Relaxed surfaces of PaOs (Pm-3m)

Miller indices refer to the conventional cell with roughly a = 3.4 Å. A slab's termination, or an adsorbate's site, needn't be the most stable one. Unless it was free, the lattice is the bulk crystal's, which may come from another functional.

A (211) slab (22 Os and 22 Pa atoms), relaxed in r2SCAN with the first 24 atoms held:
44
Lattice="5.9453 0 0 0 9.7086 0 0 0 30.9145" pbc="T T F"
Pa 0 2.427 11.954
Os 2.973 2.427 11.954
Pa 0 7.281 11.954
Os 2.973 7.281 11.954
Os 0.991 0 13.355
Pa 3.964 0 13.355
Os 0.991 4.854 13.355
Pa 3.964 4.854 13.355
Pa 1.982 2.427 14.757
Os 4.954 2.427 14.757
Pa 1.982 7.281 14.757
Os 4.954 7.281 14.757
Pa 0 0 16.158
Os 2.973 0 16.158
Pa 0 4.854 16.158
Os 2.973 4.854 16.158
Os 0.991 2.427 17.559
Pa 3.964 2.427 17.559
Os 0.991 7.281 17.559
Pa 3.964 7.281 17.559
Pa 1.982 0 18.961
Os 4.954 0 18.961
Pa 1.982 4.854 18.961
Os 4.954 4.854 18.961
Pa 0.645 0.002 7.962
Os 3.924 9.702 8.343
Pa 4.237 2.561 9.049
Pa 4.252 7.14 9.066
Os 1.274 2.227 9.415
Os 1.287 7.484 9.418
Pa 1.597 4.855 10.158
Os 4.394 4.839 10.497
Os 5.561 0 10.648
Pa 2.543 0.001 10.816
Pa 5.384 7.28 20.098
Os 2.366 7.282 20.267
Os 3.533 2.443 20.417
Pa 0.384 2.426 20.756
Os 0.708 5.054 21.5
Os 0.695 9.506 21.496
Pa 3.675 0.142 21.849
Pa 3.691 4.721 21.865
Os 4.003 7.288 22.571
Pa 1.337 7.28 22.953

A (211) slab (11 Os and 11 Pa atoms), relaxed in r2SCAN with the first 10 atoms held:
22
Lattice="4.8543 0 0 0 5.9453 0 0 0 29.5132" pbc="T T F"
Pa 2.427 0 11.954
Os 2.427 2.973 11.954
Os 0 0.991 13.355
Pa 0 3.964 13.355
Pa 2.427 1.982 14.757
Os 2.427 4.954 14.757
Pa 0 0 16.158
Os 0 2.973 16.158
Os 2.427 0.991 17.559
Pa 2.427 3.964 17.559
Pa 0 1.033 7.836
Os 0 4.281 7.919
Pa 2.427 4.386 8.816
Os 2.427 1.347 9.361
Os 0 5.702 10.385
Pa 0 2.612 10.58
Pa 0 1.352 18.933
Os 0 4.206 19.128
Os 2.427 2.616 20.152
Pa 2.427 5.522 20.697
Os 0 5.628 21.594
Pa 0 2.931 21.677

A (110) slab (6 Os and 6 Pa atoms), relaxed in r2SCAN with the first 4 atoms held:
12
Lattice="3.4325 0 0 0 4.8543 0 0 0 27.6357" pbc="T T F"
Pa 0 0 12.604
Os 1.716 2.427 12.604
Os 1.716 0 15.031
Pa 0 2.427 15.031
Pa 0 0 7.581
Os 1.716 2.427 7.953
Os 1.716 0 9.783
Pa 0 2.427 10.147
Pa 0 0 17.489
Os 1.716 2.427 17.853
Os 1.716 0 19.683
Pa 0 2.427 20.055

A (210) slab (20 Os and 20 Pa atoms), relaxed in r2SCAN with the first 18 atoms held:
40
Lattice="6.865 0 0 0 7.6753 0 0 0 30.8506" pbc="T T F"
Os 1.716 5.373 12.355
Os 5.149 5.373 12.355
Pa 0 0 13.123
Pa 3.433 0 13.123
Os 1.716 2.303 13.89
Os 5.149 2.303 13.89
Pa 0 4.605 14.658
Pa 3.433 4.605 14.658
Os 1.716 6.908 15.425
Os 5.149 6.908 15.425
Pa 0 1.535 16.193
Pa 3.433 1.535 16.193
Os 1.716 3.838 16.96
Os 5.149 3.838 16.96
Pa 0 6.14 17.728
Pa 3.433 6.14 17.728
Os 1.716 0.768 18.495
Os 5.149 0.768 18.495
Os 1.716 7.654 8.052
Pa 3.441 1.703 8.543
Pa 6.856 1.703 8.543
Os 5.149 3.548 9.633
Os 1.716 3.802 9.78
Pa 0.014 5.962 9.832
Pa 3.419 5.962 9.832
Os 5.149 0.274 10.26
Os 1.716 0.582 10.849
Pa 3.446 2.897 11.732
Pa 6.852 2.897 11.732
Pa 0.013 3.243 19.119
Pa 3.419 3.243 19.119
Os 5.149 5.559 20.002
Os 1.716 5.867 20.591
Pa 3.446 0.178 21.018
Pa 6.851 0.178 21.018
Os 5.149 2.338 21.071
Os 1.716 2.592 21.217
Pa 0.009 4.437 22.307
Pa 3.424 4.437 22.307
Os 5.149 6.161 22.798

A (221) slab (28 Os and 28 Pa atoms), relaxed in r2SCAN with the first 26 atoms held:
56
Lattice="7.6753 0 0 -3.0701 9.2104 0 0 0 31.5184" pbc="T T F"
Pa 4.605 4.094 12.327
Pa 3.07 8.699 12.327
Os -0.768 2.303 12.899
Os -2.303 6.908 12.899
Pa 1.535 0.512 13.471
Pa 0 5.117 13.471
Os 2.303 3.326 14.043
Os 0.768 7.931 14.043
Pa 4.605 1.535 14.615
Pa 3.07 6.14 14.615
Os 5.373 4.349 15.187
Os 3.838 8.955 15.187
Pa 0 2.558 15.759
Pa -1.535 7.164 15.759
Os 2.303 0.768 16.331
Os 0.768 5.373 16.331
Pa 3.07 3.582 16.903
Pa 1.535 8.187 16.903
Os 5.373 1.791 17.475
Os 3.838 6.396 17.475
Pa 0 0 18.048
Pa -1.535 4.605 18.048
Os 0.768 2.814 18.62
Os -0.768 7.419 18.62
Pa 3.07 1.023 19.192
Pa 1.535 5.629 19.192
Pa 4.636 8.981 7.962
Pa 3.332 0.887 8.604
Os 0.96 2.137 8.669
Pa 1.394 5.507 8.833
Os -0.782 7.603 8.807
Os 2.596 8.374 9.435
Os 3.495 3.77 9.477
Pa 6.207 2.431 9.713
Pa 4.76 6.233 9.941
Os 0.678 0.042 10.706
Os -0.466 4.798 10.872
Os 4.284 1.351 11.144
Pa 1.719 2.819 11.264
Os 2.349 5.906 11.3
Pa 0.154 7.835 11.272
Pa 5.987 1.887 20.247
Os 3.791 3.816 20.218
Pa 4.422 6.904 20.254
Os 1.856 8.371 20.374
Os -1.069 4.924 20.647
Os 0.857 0.47 20.812
Pa 1.38 3.489 21.577
Pa -0.067 7.292 21.805
Os 2.646 5.952 22.041
Os 3.545 1.349 22.083
Os 6.922 2.119 22.711
Pa 4.746 4.216 22.686
Os -2.495 7.585 22.849
Pa 2.808 8.835 22.914
Pa 1.504 0.741 23.556
